Relaxed structures from a DFT study of a vacancy of N next to interstitial H in AlN (P63mc)

They can include metastable forms, forms that only their symmetry keeps from distorting, and reference structures, such as a clean host or a free molecule. Many lattices were held, and may come from another functional. Learned potentials proposed many of the starting structures, and made any amorphous part.

A supercell with the defect (80 Al, 1 H and 79 N atoms, charge -1, net moment 1 μB), relaxed in HSE06:
160
Lattice="-12.4285 0 0 6.2142 -5.3817 9.9579 -1.5536 13.4542 0" pbc="T T T"
Al -12.53 1.821 0.033
Al -9.351 1.796 0.004
Al -4.656 4.463 0.002
Al -1.559 4.454 0.01
Al -3.106 7.161 0.001
Al -1.571 9.882 0.001
Al -12.459 12.572 0.005
Al -9.312 12.566 0
Al -6.125 12.616 0.002
Al -3.037 1.725 0.07
H -2.885 0.131 0.45
N -10.864 -0.897 1.906
N -7.763 -0.895 1.903
N -4.653 -0.89 1.916
N -1.513 -0.907 1.918
N -9.319 1.793 1.905
N -6.222 1.797 1.904
N -10.873 4.488 1.898
N -7.769 4.483 1.897
N -4.666 4.496 1.907
N -1.552 4.491 1.913
N -9.319 7.177 1.892
N -6.214 7.178 1.895
N -3.108 7.176 1.903
N -0.001 7.178 1.893
N -10.873 9.869 1.894
N -7.763 9.87 1.893
N -4.659 9.864 1.899
N -1.551 9.863 1.902
N -3.136 1.844 1.999
N 0.028 1.807 1.953
Al -10.868 0.895 2.503
Al -7.767 0.898 2.49
Al -4.666 0.906 2.508
Al -1.56 0.908 2.471
Al -9.322 3.586 2.487
Al -6.214 3.588 2.492
Al -3.112 3.615 2.522
Al 0.002 3.594 2.504
Al -10.877 6.28 2.474
Al -7.763 6.276 2.475
Al -4.664 6.285 2.492
Al -1.552 6.283 2.49
Al -9.317 8.974 2.474
Al -6.213 8.973 2.485
Al -3.107 8.972 2.489
Al 0.003 8.971 2.483
Al -10.868 11.662 2.486
Al -7.757 11.665 2.482
Al -4.642 11.67 2.482
Al -1.54 11.66 2.493
N -9.316 -1.8 4.387
N -6.215 -1.8 4.389
N -3.105 -1.798 4.391
N 0.009 -1.798 4.397
N -7.768 0.894 4.394
N -4.672 0.895 4.412
N -1.554 0.896 4.395
N 1.561 0.888 4.405
N -9.319 3.583 4.386
N -6.214 3.588 4.396
N -3.109 3.61 4.422
N -0.005 3.592 4.401
N -7.757 6.271 4.368
N -4.663 6.285 4.395
N -1.555 6.285 4.39
N 1.545 6.271 4.366
N -9.32 8.963 4.369
N -6.218 8.968 4.387
N -3.11 8.969 4.391
N 0.003 8.97 4.382
Al -9.321 7.16 4.934
Al -7.766 -0.902 4.981
Al -4.661 -0.903 4.978
Al -1.55 -0.898 4.972
Al 1.561 -0.907 4.988
Al -9.319 1.79 4.985
Al -6.219 1.793 4.989
Al -3.107 1.798 4.968
Al 0 1.789 4.973
Al -7.769 4.485 4.979
Al -4.666 4.493 4.993
Al -1.55 4.496 4.994
Al 1.554 4.48 4.972
Al -6.22 7.178 4.981
Al -3.107 7.178 4.986
Al 0.002 7.177 4.974
Al -7.776 9.86 4.978
Al -4.666 9.865 4.982
Al -1.553 9.864 4.977
Al 1.562 9.859 4.975
N -9.322 7.117 6.801
N -6.233 -3.6 6.878
N -3.122 -3.595 6.885
N -0.008 -3.59 6.869
N 3.12 -3.603 6.87
N -7.771 -0.905 6.88
N -4.664 -0.903 6.879
N -1.556 -0.903 6.878
N 1.56 -0.912 6.886
N -6.22 1.792 6.89
N -3.108 1.797 6.879
N 0.001 1.783 6.878
N 3.109 1.785 6.883
N -7.769 4.479 6.88
N -4.667 4.49 6.891
N -1.549 4.493 6.893
N 1.553 4.46 6.859
N -6.222 7.175 6.883
N -3.107 7.175 6.886
N 0.004 7.176 6.866
Al 1.554 6.258 7.447
Al -6.221 -1.805 7.472
Al -3.111 -1.798 7.468
Al -0.001 -1.8 7.468
Al 3.114 -1.82 7.485
Al -7.77 0.884 7.477
Al -4.661 0.894 7.464
Al -1.556 0.893 7.462
Al 1.555 0.884 7.469
Al -6.22 3.589 7.475
Al -3.107 3.594 7.468
Al 0.002 3.579 7.466
Al 3.105 3.58 7.468
Al -7.783 6.278 7.471
Al -4.667 6.287 7.477
Al -1.541 6.291 7.487
Al 3.102 8.889 7.485
Al -6.239 8.97 7.487
Al -3.113 8.972 7.473
Al 0.003 8.975 7.47
N 1.515 -4.429 9.336
N 1.535 6.184 9.315
N -4.711 -4.466 9.386
N -1.578 -4.475 9.372
N -6.201 -1.768 9.363
N -3.112 -1.792 9.369
N -0.012 -1.784 9.369
N 3.106 -1.823 9.377
N -4.659 0.908 9.367
N -1.561 0.895 9.365
N 1.555 0.883 9.37
N 4.659 0.881 9.376
N -6.223 3.596 9.373
N -3.106 3.603 9.369
N -0.008 3.565 9.365
N 3.111 3.567 9.368
N -7.801 6.299 9.372
N -4.671 6.295 9.376
N -1.528 6.307 9.383
Al -3.106 1.805 9.949
Al -1.54 4.506 9.949
Al 3.011 7.241 9.917
Al -0.012 -3.578 9.954
Al -4.66 -0.89 9.955
Al -1.56 -0.897 9.954
Al -6.221 1.795 9.952
Al -0.002 1.781 9.952
Al -4.666 4.497 9.953
Al 1.549 4.454 9.951
